Relaxed structures: Fm-3m PbS(110) on P2/c InTaO4(110)

3 cells of PbS(110) on 2 of InTaO4(110), with [1-1-2] along [1-10]; the film is strained by +3.7% and +0.1% in the plane and −1.7% along its normal. The learned potential PET-MAD placed the film on the substrate, for up to three pairs of terminations. DFT then relaxed up to 6 Å on each side of the interface, with the rest of the substrate held and the rest of the film rigid, and the same atoms of each slab alone.

The strained slab of Fm-3m PbS(110) alone (33 Pb and 33 S atoms), relaxed in r2SCAN+rVV10:
66
Lattice="-0.1122 7.5374 0 -10.3241 0 0 0 0 33.6" pbc="T T F"
Pb -5.862 0.739 6.54
Pb -9.34 3.251 6.54
Pb -2.495 5.763 6.541
S -0.868 0.391 6.604
S -4.347 2.904 6.605
S -7.825 5.416 6.605
S -7.729 1.807 8.341
S -0.883 4.32 8.339
S -4.362 6.832 8.339
Pb -2.524 1.813 8.406
Pb -6.003 4.325 8.407
Pb -9.482 6.838 8.406
S -0.932 0.303 10.696
Pb -5.961 0.575 10.666
S -4.41 2.816 10.696
Pb -9.442 3.087 10.666
S -7.89 5.329 10.696
Pb -2.596 5.599 10.666
S -7.76 1.71 12.665
Pb -2.598 1.71 12.665
Pb -6.077 4.223 12.665
S -0.915 4.223 12.665
Pb -9.556 6.735 12.665
S -4.394 6.735 12.665
Pb -6.021 0.454 14.732
S -0.859 0.454 14.732
Pb -9.5 2.966 14.732
S -4.338 2.966 14.732
S -7.816 5.479 14.732
Pb -2.654 5.479 14.732
S -7.76 1.71 16.798
Pb -2.598 1.71 16.798
Pb -6.077 4.223 16.798
S -0.915 4.223 16.798
Pb -9.556 6.735 16.798
S -4.394 6.735 16.798
Pb -6.021 0.454 18.865
S -0.859 0.454 18.865
Pb -9.5 2.966 18.865
S -4.338 2.966 18.865
S -7.816 5.479 18.865
Pb -2.654 5.479 18.865
S -7.76 1.71 20.931
Pb -2.598 1.71 20.931
Pb -6.077 4.223 20.931
S -0.915 4.223 20.931
Pb -9.556 6.735 20.931
S -4.394 6.735 20.931
Pb -6.071 0.349 22.926
S -0.771 0.591 22.9
Pb -9.549 2.861 22.926
S -4.25 3.104 22.9
Pb -2.704 5.374 22.926
S -7.728 5.616 22.9
Pb -2.639 1.662 25.199
Pb -6.118 4.175 25.199
Pb -9.596 6.687 25.199
S -7.843 1.634 25.267
S -0.997 4.146 25.267
S -4.476 6.659 25.267
S -0.996 0.254 27.002
S -4.475 2.767 27.002
S -7.954 5.279 27.002
Pb -5.976 0.582 27.074
Pb -9.455 3.094 27.074
Pb -2.609 5.607 27.074
